Relaxed structures: Fm-3m CaF2(111) on P-3m1 Nd2O3(0001)

1 cell of CaF2(111) on 1 of Nd2O3(0001), with [1-10] along [11-20]; the film is strained by +0.1% and +0.1% in the plane and −0.1% along its normal. The learned potential PET-MAD placed the film on the substrate, for up to three pairs of terminations. DFT then relaxed up to 6 Å on each side of the interface, with the rest of the substrate held and the rest of the film rigid, and the same atoms of each slab alone.

The interface (6 Ca, 12 F, 8 Nd and 12 O atoms), relaxed in r2SCAN+rVV10:
38
Lattice="3.8412 0 0 -1.9206 3.3266 0 0 0 56" pbc="T T F"
O 0 2.216 7.113
Nd 1.919 1.106 7.796
O 0.003 0.006 9.364
Nd -0.002 2.217 10.897
O 1.922 1.11 11.592
O 0 2.218 13.403
Nd 1.921 1.109 14.045
O 0 0 15.522
Nd 0 2.218 17
O 1.921 1.109 17.642
O 0 2.218 19.386
Nd 1.921 1.109 20.029
O 0 0 21.506
Nd 0 2.218 22.983
O 1.921 1.109 23.626
O 0 2.218 25.369
Nd 1.921 1.109 26.012
O 1.92 3.325 27.492
Nd 0 2.217 28.983
O 1.921 1.108 29.655
F 0 2.217 31.369
Ca 1.921 1.108 32.085
F -1.92 3.326 32.863
F 1.921 1.108 34.438
Ca -1.92 3.325 35.214
F 0.001 2.216 35.995
F -1.92 3.325 37.558
Ca 0.001 2.216 38.341
F 1.922 1.107 39.123
F 0.001 2.216 40.689
Ca 1.922 1.107 41.471
F -1.92 3.325 42.254
F 1.922 1.106 43.825
Ca 1.918 3.325 44.612
F 0.001 2.216 45.394
F -1.915 3.325 46.937
Ca 0.003 2.215 47.726
F 1.926 1.11 48.533

The slab of P-3m1 Nd2O3(0001) alone (8 Nd and 12 O atoms), relaxed in r2SCAN+rVV10:
20
Lattice="3.8412 0 0 -1.9206 3.3266 0 0 0 35.84" pbc="T T F"
O 0 2.216 6.521
Nd 1.919 1.106 7.204
O 0.003 0.006 8.773
Nd -0.002 2.217 10.306
O 1.922 1.11 11
O 0 2.218 12.811
Nd 1.921 1.109 13.453
O 0 0 14.931
Nd 0 2.218 16.408
O 1.921 1.109 17.05
O 0 2.218 18.795
Nd 1.921 1.109 19.437
O 0 0 20.914
Nd 0 2.218 22.392
O 1.921 1.109 23.034
O 0 2.218 24.787
Nd 1.92 1.109 25.435
O 0 0.001 26.916
Nd -0.001 2.218 28.425
O 1.92 1.109 29.067

The strained slab of Fm-3m CaF2(111) alone (6 Ca and 12 F atoms), relaxed in r2SCAN+rVV10:
18
Lattice="3.8412 0 0 -1.9206 3.3266 0 0 0 30.72" pbc="T T F"
F 0.006 2.213 6.757
Ca 1.926 1.104 7.55
F -1.915 3.322 8.337
F 1.926 1.104 9.88
Ca -1.916 3.321 10.666
F 0.004 2.213 11.447
F -1.917 3.322 13.012
Ca 0.003 2.213 13.795
F 1.924 1.104 14.578
F 0.003 2.213 16.143
Ca 1.924 1.104 16.926
F -1.917 3.322 17.708
F 1.924 1.103 19.279
Ca 1.92 3.321 20.066
F 0.004 2.213 20.848
F -1.913 3.322 22.391
Ca 0.005 2.211 23.18
F 1.928 1.107 23.987
